Relaxed structures: Pd(111) on CaF2(111) (fluorite structure)

The metal film is strained to fit the substrate, and the learned potential PET-MAD placed it. DFT then relaxed the substrate's upper half and the film's two nearest planes, with the rest of the film rigid.

The substrate's slab alone (21 Ca and 42 F atoms), relaxed in r2SCAN+rVV10:
63
Lattice="-9.5745 3.3167 0 -7.6596 -6.6334 0 0 0 28.012" pbc="T T F"
F -11.485 -4.422 5.5
F -7.655 -4.422 5.5
F -13.4 -1.105 5.5
F -9.57 -1.105 5.5
F -5.74 -1.105 5.5
F -1.91 -1.105 5.5
F -7.655 2.212 5.5
Ca -9.573 -5.53 6.313
Ca -15.318 -2.213 6.313
Ca -11.488 -2.213 6.313
Ca -7.658 -2.213 6.313
Ca -3.828 -2.213 6.313
Ca -9.573 1.104 6.313
Ca -5.743 1.104 6.313
F -13.402 -3.317 7.116
F -9.572 -3.317 7.116
F -5.742 -3.317 7.116
F -11.487 0 7.116
F -7.657 0 7.116
F -3.827 0 7.116
F -9.572 3.316 7.116
F -9.574 -5.528 8.659
F -15.319 -2.211 8.659
F -11.489 -2.211 8.659
F -7.659 -2.211 8.659
F -3.829 -2.211 8.659
F -9.574 1.105 8.659
F -5.744 1.105 8.659
Ca -13.404 -3.317 9.454
Ca -9.575 -3.317 9.454
Ca -5.745 -3.317 9.454
Ca -11.489 0 9.454
Ca -7.66 0 9.454
Ca -3.83 0 9.454
Ca 0 0 9.454
F -11.489 -4.422 10.252
F -7.66 -4.422 10.252
F -13.404 -1.105 10.252
F -9.575 -1.105 10.252
F -5.745 -1.105 10.252
F -1.915 -1.105 10.252
F -7.66 2.211 10.252
F -13.406 -3.319 11.797
F -9.576 -3.319 11.797
F -5.746 -3.319 11.797
F -11.491 -0.003 11.797
F -7.661 -0.003 11.797
F -3.831 -0.003 11.797
F -0.002 -0.003 11.797
Ca -11.494 -4.424 12.597
Ca -7.664 -4.424 12.597
Ca -13.409 -1.107 12.597
Ca -9.579 -1.107 12.597
Ca -5.749 -1.107 12.597
Ca -1.919 -1.107 12.597
Ca -7.664 2.21 12.597
F -9.578 -5.53 13.413
F -15.323 -2.214 13.413
F -11.493 -2.214 13.413
F -7.663 -2.214 13.413
F -3.833 -2.214 13.413
F -9.578 1.103 13.413
F -5.748 1.103 13.413

The strained film alone (52 Pd atoms), relaxed in r2SCAN+rVV10:
52
Lattice="-9.5745 3.3167 0 -7.6596 -6.6334 0 0 0 28.012" pbc="T T F"
Pd -9.041 -5.528 15.74
Pd -4.622 -3.487 15.74
Pd -7.421 -3.231 15.74
Pd -10.22 -2.976 15.74
Pd -13.018 -2.721 15.74
Pd -15.817 -2.466 15.74
Pd -3.002 -1.19 15.74
Pd -5.801 -0.935 15.74
Pd -8.599 -0.68 15.74
Pd -11.398 -0.425 15.74
Pd -4.18 1.361 15.74
Pd -6.979 1.616 15.74
Pd -9.778 1.871 15.74
Pd -7.717 -6.463 17.959
Pd -6.096 -4.167 17.959
Pd -8.895 -3.912 17.959
Pd -11.694 -3.657 17.959
Pd -14.492 -3.402 17.959
Pd -4.476 -1.871 17.959
Pd -7.275 -1.616 17.959
Pd -10.073 -1.361 17.959
Pd -12.872 -1.106 17.959
Pd -2.856 0.425 17.959
Pd -5.654 0.68 17.959
Pd -8.453 0.935 17.959
Pd -11.252 1.191 17.959
Pd -7.569 -4.848 20.143
Pd -10.368 -4.592 20.143
Pd -13.166 -4.337 20.143
Pd -5.949 -2.551 20.143
Pd -8.747 -2.296 20.143
Pd -11.546 -2.041 20.143
Pd -14.345 -1.786 20.143
Pd -1.53 -0.51 20.143
Pd -4.328 -0.255 20.143
Pd -7.127 0 20.143
Pd -9.926 0.255 20.143
Pd -12.724 0.51 20.143
Pd -8.305 2.551 20.143
Pd -9.042 -5.528 22.39
Pd -4.623 -3.487 22.39
Pd -7.421 -3.232 22.39
Pd -10.22 -2.977 22.39
Pd -13.019 -2.721 22.39
Pd -15.818 -2.466 22.39
Pd -3.002 -1.191 22.39
Pd -5.801 -0.935 22.39
Pd -8.6 -0.68 22.39
Pd -11.399 -0.425 22.39
Pd -4.181 1.361 22.39
Pd -6.98 1.616 22.39
Pd -9.778 1.871 22.39
